Relaxed structures from a DFT study of these cases:
- a Si dangling bond (backed by three Si) with added O near the interface of HfO2 on Si(001)
- a Si dangling bond (backed by three Si) near the interface of HfO2 on Si(001)

They can include metastable forms and reference structures, such as a clean host or a free molecule. Learned potentials proposed many of the starting structures, and made any amorphous part.

A periodic cell (H3Hf39O91Si104, net moment 1 μB), relaxed in HSE06:
237
Lattice="10.8885 0 0 0 10.8885 0 -0.3885 -0.5417 31.6355" pbc="T T T"
O 6.605 9.679 0.109
O 1.439 9.434 0.179
O 1.247 4.201 0.325
Si 7.702 8.452 0.429
Si 0.22 10.509 0.405
Si 2.434 3.098 0.584
Si 5.531 10.848 0.572
Si 5.905 4.992 0.747
Si 0.022 5.235 0.655
Si 2.492 8.303 0.717
Si 7.545 3.23 0.818
Si 1.266 1.355 1.71
Si 9.412 9.514 1.735
Si 4.042 4.131 1.94
Si 6.749 6.842 1.909
Si 4.019 9.595 1.911
Si 6.671 1.424 1.997
Si 9.378 4.1 1.99
Si 1.209 6.81 1.954
Si 8.132 0.024 3.184
Si 2.61 0.077 3.201
Si 10.791 2.66 3.188
Si 5.349 8.185 3.247
Si 10.711 8.197 3.227
Si 5.284 2.732 3.348
Si 2.653 5.496 3.264
Si 8.107 5.544 3.329
Si 1.265 4.079 4.545
Si 1.226 9.579 4.541
Si 9.442 1.362 4.598
Si 6.691 4.141 4.613
Si 3.973 6.862 4.627
Si 6.739 9.565 4.555
Si 3.929 1.376 4.658
Si 9.448 6.869 4.681
Si 5.354 0.013 5.935
Si 8.066 2.749 5.931
Si -0.065 5.456 5.944
Si 2.583 8.225 5.931
Si 10.781 0.017 5.961
Si 2.588 2.762 5.979
Si 5.327 5.489 5.976
Si 8.055 8.228 5.976
Si 1.231 1.394 7.311
Si 6.698 1.391 7.301
Si 3.964 4.121 7.328
Si 9.43 4.112 7.28
Si 1.266 6.838 7.315
Si 6.693 6.859 7.308
Si 3.969 9.559 7.283
Si 9.415 9.569 7.337
Si 2.616 0.04 8.636
Si 8.07 5.485 8.627
Si 8.046 0.04 8.69
Si 5.335 2.75 8.671
Si 10.768 2.76 8.661
Si 2.618 5.485 8.699
Si 5.309 8.196 8.654
Si 10.774 8.192 8.677
Si 3.943 1.393 10.016
Si 9.415 1.418 10.025
Si 1.234 4.111 10.028
Si 6.713 4.143 9.986
Si 3.995 6.837 10.049
Si 9.412 6.817 10.02
Si 1.268 9.573 9.996
Si 6.647 9.557 10.014
Si 7.991 8.153 11.345
Si 5.276 0.023 11.386
Si -0.074 0.07 11.353
Si 2.599 2.758 11.4
Si 8.067 2.813 11.365
Si -0.117 5.465 11.405
Si 5.365 5.458 11.4
Si 2.614 8.213 11.368
Si 6.618 1.489 12.625
Si 9.393 9.556 12.557
Si 3.983 4.105 12.742
Si 1.292 6.822 12.707
Si 1.248 1.423 12.793
Si 9.418 4.126 12.799
Si 6.703 6.793 12.805
Si 3.928 9.547 12.781
Si 8.038 0.105 13.811
Si 10.707 8.187 13.916
Si 2.687 5.499 14.123
Si 5.27 8.132 14.128
Si 2.579 0.042 14.172
Si 5.308 2.742 14.15
Si -0.071 2.822 14.197
Si 8.069 5.439 14.233
Si 6.716 9.646 15.12
Si 9.29 1.391 15.286
Si 1.124 9.481 15.323
Si 9.568 6.825 15.437
Si 3.994 1.339 15.563
Si 6.64 4.085 15.586
Si 1.341 4.221 15.557
Si 3.979 6.809 15.638
Si 8.13 8.375 16.43
Si 10.347 -0.252 16.532
Si 2.189 7.956 16.722
Si 5.616 0.014 16.769
Si 7.731 2.36 16.763
Si 0.501 6.074 16.846
Si 2.92 3.005 16.901
Si 5.175 5.24 17.091
O 6.685 1.174 17.25
O 9.187 9.529 17.159
O 6.996 7.675 17.297
O 4.047 4.067 17.499
O 2.619 8.992 17.852
O 10.602 0.441 17.991
H 8.424 2.887 17.961
O 5.177 9.93 17.997
O 2.358 2.342 18.277
O 0.056 5.524 18.289
O 5.779 5.755 18.514
Hf 5.991 7.979 19.058
Hf 9.24 10.226 19.288
O 7.746 8.946 19.41
Hf 0.976 1.412 19.464
Hf 3.542 9.83 19.534
O 3.946 7.718 19.605
O 1.558 10.37 19.668
O 8.029 0.841 19.841
O 10.532 2.84 19.758
O 8.555 6.13 19.825
O 4.282 0.962 19.938
O 5.937 3.005 19.95
Hf 10.085 4.845 19.962
Hf 3.952 3.083 20.239
O 10.111 8.722 20.271
Hf 6.789 4.917 20.435
O 2.468 4.483 20.496
O 5.406 9.594 20.547
O 8.466 3.758 20.639
Hf 6.185 0.698 20.741
O 10.405 0.383 20.768
O 6.52 7.106 20.775
O 2.065 1.945 21.071
O 4.79 4.994 21.065
Hf 3.28 6.514 21.119
Hf 8.395 7.819 21.16
Hf 9.123 1.976 21.35
O 0.315 5.228 21.536
Hf 0.822 9.532 21.459
O 1.464 7.586 21.574
O 2.916 9.962 21.585
O 7.518 9.86 21.871
O 7.22 1.851 22.121
O 4.088 2.769 22.252
Hf 1.607 3.743 22.272
O 4.358 7.538 22.346
O 9.097 6.291 22.401
O 10.602 2.768 22.538
O 6.866 4.899 22.488
O 5.201 0.328 22.619
Hf 3.171 0.771 22.672
Hf 5.622 8.982 22.694
O 10.081 8.676 22.807
O 3 5.323 22.936
Hf 0.112 6.718 22.991
Hf 5 4.454 23.226
O 1.008 -0.333 23.259
O 7.379 7.926 23.25
O 9.145 0.729 23.383
O 1.993 2.168 23.632
Hf 8.538 9.711 23.7
Hf 6.734 1.443 24.045
O 0.814 4.99 24.044
Hf 7.785 5.97 24.001
Hf 0.161 1.423 24.053
O 1.586 7.656 24.337
O 3.254 -0.326 24.449
O 6.049 3.226 24.406
O 5.681 5.941 24.51
O 6.616 10.322 24.471
O 4.937 8.519 24.723
O 9.882 6.608 24.827
Hf 2.579 5.908 24.921
O 3.64 4.159 25.096
O 8.508 4.385 25.185
Hf 1.604 9.528 25.204
O 5.051 1.317 25.526
O 0.195 2.799 25.513
O 7.946 1.471 25.735
Hf 10.459 4.742 25.744
O 8.825 9.558 25.68
O 0.689 0.352 25.77
Hf 4.787 10.233 25.804
O 7.595 6.977 25.859
Hf 5.618 7.2 26.096
Hf 4.308 2.92 26.44
O 1.364 5.555 26.511
O 3.602 6.744 26.486
Hf 9.366 7.719 26.547
O 0.301 8.667 26.709
O 3.045 9.387 26.697
Hf 7.721 3.26 26.791
O 5.859 4.148 26.897
O 6.17 9.148 27.027
Hf 7.97 -0.147 27.256
Hf 0.422 1.777 27.332
O 9.709 3.329 27.325
O 2.434 2.643 27.355
O 9.865 5.938 27.494
O 9.782 0.432 27.849
O 4.431 0.304 27.9
O 7.068 1.689 27.98
Hf 2.22 6.549 28.075
O 6.004 6.72 28.149
O 8.858 8.842 28.198
O 1.39 0.149 28.514
Hf 3.05 9.84 28.627
O 7.771 4.312 28.705
O 3.591 5.24 28.725
Hf -0.129 9.665 28.672
O 4.669 2.916 28.76
Hf 5.783 4.848 28.873
O 1.619 8.365 28.932
Hf 9.992 4.558 29.003
O 6.938 -0.452 29.117
O 0.446 2.904 29.084
Hf 5.596 1.124 29.238
Hf 2.418 3.558 29.174
O 1.116 5.281 29.168
Hf 6.382 8.484 29.158
O 4.445 8.661 29.41
O 7.495 7.436 30.534
O 10.231 10.198 30.525
O 2.733 2.404 30.764
O 5.414 4.822 30.816
O 4.715 0.244 30.869
O 9.773 5.075 30.918
H 7.407 2.312 31.005
H 2.754 7.075 31.205
